Relaxed surfaces of Sc3SbTe2 (Immm)

Miller indices refer to the conventional cell with roughly a = 4.2 Å, b = 5.9 Å, c = 12.6 Å. A slab's termination, or an adsorbate's site, needn't be the most stable one. Unless it was free, the lattice is the bulk crystal's, which may come from another functional.

A (100) slab (5 Sb, 15 Sc and 10 Te atoms), relaxed in RPBE with the first 12 atoms held:
30
Lattice="5.9393 0 0 0 12.6749 0 0 0 25.438" pbc="T T F"
Sc 0 0 11.665
Sb 2.97 0 11.665
Te 2.97 4.188 11.665
Sc 0 4.348 11.665
Sc 0 8.327 11.665
Te 2.97 8.486 11.665
Sc 2.97 1.989 13.773
Te 0 2.149 13.773
Sb 0 6.337 13.773
Sc 2.97 6.337 13.773
Te 0 10.526 13.773
Sc 2.97 10.686 13.773
Sb 2.97 0 7.282
Sc 0 0 7.898
Sb 0 6.337 9.42
Te 0 2.276 9.532
Te 0 10.399 9.532
Sc 2.97 1.827 9.572
Sc 2.97 10.848 9.572
Sc 2.97 6.337 9.862
Sb 2.97 0 15.837
Sc 0 4.104 15.752
Sc 0 8.571 15.752
Te 2.97 4.358 15.893
Te 2.97 8.317 15.893
Sc 0 0 16.04
Sc 2.97 2.171 17.571
Sc 2.97 10.504 17.571
Te 0 2.244 18.125
Te 0 10.431 18.125

A (100) slab (5 Sb, 15 Sc and 10 Te atoms), relaxed in RPBE with the first 16 atoms held:
30
Lattice="5.9393 0 0 0 12.6749 0 0 0 25.438" pbc="T T F"
Te 0 2.244 6.063
Te 0 10.431 6.063
Sc 2.97 2.171 6.618
Sc 2.97 10.504 6.618
Sc 0 0 8.148
Te 2.97 4.358 8.295
Te 2.97 8.317 8.295
Sb 2.97 0 8.351
Sc 0 4.104 8.436
Sc 0 8.571 8.436
Sc 2.97 1.989 10.415
Te 0 2.149 10.415
Sb 0 6.337 10.415
Sc 2.97 6.337 10.415
Te 0 10.526 10.415
Sc 2.97 10.686 10.415
Sb 2.97 0 12.43
Te 2.97 4.072 12.545
Te 2.97 8.603 12.545
Sc 0 0 12.608
Sc 0 4.445 12.581
Sc 0 8.23 12.581
Sc 2.97 6.337 14.232
Sc 2.97 1.74 14.624
Sc 2.97 10.935 14.624
Te 0 2.28 14.671
Te 0 10.395 14.671
Sb 0 6.337 14.833
Sc 0 0 16.308
Sb 2.97 0 16.964

A (100) slab with O added as an adsorbate (1 O, 10 Sb, 30 Sc and 20 Te atoms), relaxed in RPBE with the first 28 atoms held:
61
Lattice="11.8785 0 0 0 12.6749 0 0 0 25.438" pbc="T T F"
Sb 2.97 0 6.032
Sb 8.909 0 6.032
Sc 0 0 6.648
Sc 5.939 0 6.648
Sb 0 6.337 8.17
Sb 5.939 6.337 8.17
Sc 2.97 1.827 8.322
Sc 8.909 1.827 8.322
Te 0 2.276 8.282
Te 5.939 2.276 8.282
Te 0 10.399 8.282
Te 5.939 10.399 8.282
Sc 2.97 10.848 8.322
Sc 8.909 10.848 8.322
Sc 2.97 6.337 8.612
Sc 8.909 6.337 8.612
Sc 0 0 10.415
Sb 2.97 0 10.415
Sc 5.939 0 10.415
Sb 8.909 0 10.415
Te 2.97 4.188 10.415
Te 8.909 4.188 10.415
Sc 0 4.348 10.415
Sc 5.939 4.348 10.415
Sc 0 8.327 10.415
Sc 5.939 8.327 10.415
Te 2.97 8.486 10.415
Te 8.909 8.486 10.415
Te 0.004 2.055 12.427
Te 5.935 2.055 12.427
Sc 8.909 6.337 12.421
Te 0.004 10.62 12.427
Te 5.935 10.62 12.427
Sc 2.97 2.161 12.504
Sc 8.909 2.163 12.53
Sc 2.97 10.513 12.504
Sc 8.909 10.512 12.53
Sc 2.97 6.338 12.609
Sb 0.013 6.338 12.662
Sb 5.927 6.338 12.662
Sb 2.97 0 14.405
Sb 8.909 0 14.437
Sc 0.016 3.982 14.444
Sc 5.923 3.982 14.444
Sc 0.016 8.693 14.445
Sc 5.924 8.693 14.445
Te 8.909 4.398 14.637
Te 8.909 8.277 14.637
Sc 5.976 0 14.704
Sc 11.842 0 14.704
Te 2.97 4.206 14.796
Te 2.97 8.469 14.797
Sc 8.909 2.13 16.221
Sc 8.909 10.545 16.221
Sc 2.97 1.583 16.739
Sc 2.97 11.094 16.74
Te 6.014 2.191 16.828
Te 11.804 2.191 16.828
Te 6.014 10.484 16.828
Te 11.804 10.484 16.828
O 2.97 0.002 17.777

A (100) slab with O added as an adsorbate (1 O, 10 Sb, 30 Sc and 20 Te atoms), relaxed in RPBE with the first 32 atoms held:
61
Lattice="11.8785 0 0 0 12.6749 0 0 0 25.438" pbc="T T F"
Te 0 2.244 6.063
Te 5.939 2.244 6.063
Te 0 10.431 6.063
Te 5.939 10.431 6.063
Sc 2.97 2.171 6.618
Sc 8.909 2.171 6.618
Sc 2.97 10.504 6.618
Sc 8.909 10.504 6.618
Sc 0 0 8.148
Sc 5.939 0 8.148
Te 2.97 4.358 8.295
Te 8.909 4.358 8.295
Te 2.97 8.317 8.295
Te 8.909 8.317 8.295
Sb 2.97 0 8.351
Sb 8.909 0 8.351
Sc 0 4.104 8.436
Sc 5.939 4.104 8.436
Sc 0 8.571 8.436
Sc 5.939 8.571 8.436
Sc 2.97 1.989 10.415
Sc 8.909 1.989 10.415
Te 0 2.149 10.415
Te 5.939 2.149 10.415
Sb 0 6.337 10.415
Sc 2.97 6.337 10.415
Sb 5.939 6.337 10.415
Sc 8.909 6.337 10.415
Te 0 10.526 10.415
Te 5.939 10.526 10.415
Sc 2.97 10.686 10.415
Sc 8.909 10.686 10.415
Te 2.97 4.162 12.425
Sb 8.909 12.667 12.427
Sb 2.97 0.131 12.549
Te 8.909 4.061 12.526
Te 8.909 8.586 12.54
Sc 5.969 4.419 12.561
Sc 11.849 4.419 12.561
Sc 0.028 8.23 12.588
Sc 5.911 8.23 12.588
Te 2.97 8.472 12.639
Sc 0.001 12.655 12.554
Sc 5.938 12.655 12.554
Sc 8.909 6.309 14.228
Sc 8.909 1.735 14.607
Te 5.989 2.229 14.627
Te 11.829 2.229 14.627
Sc 2.97 10.897 14.557
Sc 8.909 10.897 14.598
Te 0.001 10.4 14.659
Te 5.938 10.4 14.659
Sb 6.007 6.306 14.818
Sb 11.81 6.306 14.818
Sc 2.97 5.603 14.911
Sc 2.97 2.233 14.967
O 2.97 3.972 15.799
Sc 5.949 12.661 16.317
Sc 11.869 12.661 16.317
Sb 2.97 12.649 16.91
Sb 8.909 12.649 16.94
